Relaxed crystal structures

Li3Al3Te2O12 (R3), relaxed in r2SCAN:
{"group": "R3", "cell": {"a": 4.958, "c": 26.502}, "sites": [["Al", "3a", 0, 0, 0.002], ["Li", "3a", 0, 0, 0.1538], ["Te", "3a", 0, 0, 0.2566], ["Al", "3a", 0, 0, 0.4091], ["Al", "3a", 0, 0, 0.5156], ["Li", "3a", 0, 0, 0.6413], ["Te", "3a", 0, 0, 0.755], ["Li", "3a", 0, 0, 0.9012], ["O", "9b", 0.9846, 0.6583, 0.0454], ["O", "9b", 0.3436, 0.0448, 0.2951], ["O", "9b", 0.9548, 0.6517, 0.5442], ["O", "9b", 0.3588, 0.0598, 0.7911]]}

Li2SiTeO6 (R3), relaxed in r2SCAN:
{"group": "R3", "cell": {"a": 4.894, "c": 12.71}, "sites": [["Li", "3a", 0, 0, 0.288], ["Li", "3a", 0, 0, 0.7897], ["Si", "3a", 0, 0, 0.0065], ["Te", "3a", 0, 0, 0.5057], ["O", "9b", 0.0476, 0.3284, 0.0799], ["O", "9b", 0.6448, 0.9398, 0.5854]]}

Li2TiTeO6 (R3), relaxed in r2SCAN:
{"group": "R3", "cell": {"a": 5.108, "c": 14.202}, "sites": [["Li", "3a", 0, 0, 0.365], ["Li", "3a", 0, 0, 0.6379], ["Ti", "3a", 0, 0, 0.1574], ["Te", "3a", 0, 0, 0.8507], ["O", "9b", 0.3238, 0.0341, 0.2505], ["O", "9b", 0.6871, 0.9763, 0.7655]]}
